Relaxed surfaces of MgAg (Pm-3m)

Miller indices refer to the conventional cell with roughly a = 3.3 Å. A slab's termination, or an adsorbate's site, needn't be the most stable one. Unless it was free, the lattice is the bulk crystal's, which may come from another functional.

A (110) slab (7 Ag and 7 Mg atoms), relaxed in r2SCAN:
14
Lattice="3.3039 0 0 0 4.6724 0 0 0 28.4171" pbc="T T F"
Mg 0 0 7.15
Ag 1.652 2.336 7.349
Ag 1.652 0 9.519
Mg 0 2.336 9.588
Mg 0 0 11.871
Ag 1.652 2.336 11.897
Ag 1.652 0 14.209
Mg 0 2.336 14.209
Mg 0 0 16.546
Ag 1.652 2.336 16.52
Mg 0 2.336 18.829
Ag 1.652 0 18.898
Ag 1.652 2.336 21.068
Mg 0 0 21.267

A (111) slab (16 Ag and 16 Mg atoms), relaxed in r2SCAN:
32
Lattice="4.6724 0 0 0 8.0928 0 0 0 29.6599" pbc="T T F"
Ag 0 8.062 7.608
Mg 2.336 6.578 8.113
Mg 0 2.738 8.23
Ag 2.336 1.23 8.975
Ag 0 5.426 9.138
Mg 2.336 3.984 9.962
Mg 0 0.006 10.239
Ag 2.336 6.675 10.975
Ag 0 2.733 11.067
Mg 2.336 1.324 11.917
Mg 0 5.404 11.982
Ag 2.336 4.025 12.864
Ag 0 0.021 13.027
Mg 2.336 6.72 13.819
Mg 0 2.717 13.901
Ag 2.336 1.321 14.8
Ag 0 5.423 14.86
Mg 0 0.024 15.841
Mg 2.336 4.027 15.759
Ag 2.336 6.723 16.633
Ag 0 2.719 16.796
Mg 2.336 1.34 17.677
Mg 0 5.419 17.743
Ag 2.336 4.011 18.593
Ag 0 0.069 18.684
Mg 2.336 6.738 19.421
Mg 0 2.76 19.698
Ag 2.336 1.318 20.522
Ag 0 5.514 20.685
Mg 2.336 4.006 21.43
Mg 0 0.166 21.547
Ag 2.336 6.775 22.051

A (211) slab (12 Ag and 12 Mg atoms), relaxed in r2SCAN:
24
Lattice="4.6724 0 0 0 5.7224 0 0 0 29.2367" pbc="T T F"
Mg 0 0.026 7.36
Ag 0 2.832 7.504
Ag 2.336 1.146 8.466
Mg 2.336 3.97 8.472
Mg 0 1.855 10.023
Ag 0 4.704 9.993
Mg 2.336 0.074 11.206
Ag 2.336 2.96 11.181
Mg 0 3.782 12.642
Ag 0 0.899 12.678
Mg 2.336 1.955 13.896
Ag 2.336 4.818 13.896
Ag 0 2.812 15.341
Mg 0 5.675 15.34
Ag 2.336 1.008 16.559
Mg 2.336 3.848 16.595
Mg 0 1.834 18.031
Ag 0 4.67 18.056
Mg 2.336 0.053 19.214
Ag 2.336 2.926 19.243
Ag 0 0.762 20.771
Mg 0 3.66 20.765
Ag 2.336 4.798 21.733
Mg 2.336 1.881 21.877

A (210) slab (22 Ag and 22 Mg atoms), relaxed in r2SCAN:
44
Lattice="3.3039 0 0 0 14.7753 0 0 0 30.6528" pbc="T T F"
Ag 1.652 13.883 7.475
Mg 0 1.381 7.954
Mg 0 9.024 8.008
Ag 1.652 11.182 8.647
Ag 1.652 3.558 8.783
Mg 0 5.853 9.22
Mg 0 13.268 9.603
Ag 1.652 8.041 10.02
Ag 1.652 0.739 10.277
Mg 0 2.944 10.936
Mg 0 10.325 10.896
Ag 1.652 5.213 11.521
Ag 1.652 12.507 11.763
Mg 0 7.427 12.272
Mg 0 14.746 12.469
Ag 1.652 2.223 13.138
Ag 1.652 9.604 13.123
Mg 0 4.472 13.763
Mg 0 11.783 13.947
Ag 1.652 6.684 14.477
Ag 1.652 14.003 14.683
Mg 0 1.478 15.326
Mg 0 8.865 15.326
Ag 1.652 3.727 15.969
Ag 1.652 11.047 16.176
Mg 0 5.947 16.706
Mg 0 13.259 16.89
Ag 1.652 0.732 17.515
Ag 1.652 8.126 17.53
Mg 0 2.984 18.184
Mg 0 10.303 18.381
Ag 1.652 5.224 18.89
Ag 1.652 12.518 19.132
Mg 0 0.012 19.717
Mg 0 7.405 19.757
Ag 1.652 2.216 20.376
Ag 1.652 9.689 20.633
Mg 0 4.463 21.05
Mg 0 11.877 21.433
Ag 1.652 14.172 21.87
Ag 1.652 6.548 22.006
Mg 0 8.707 22.645
Mg 0 1.575 22.699
Ag 1.652 3.848 23.178
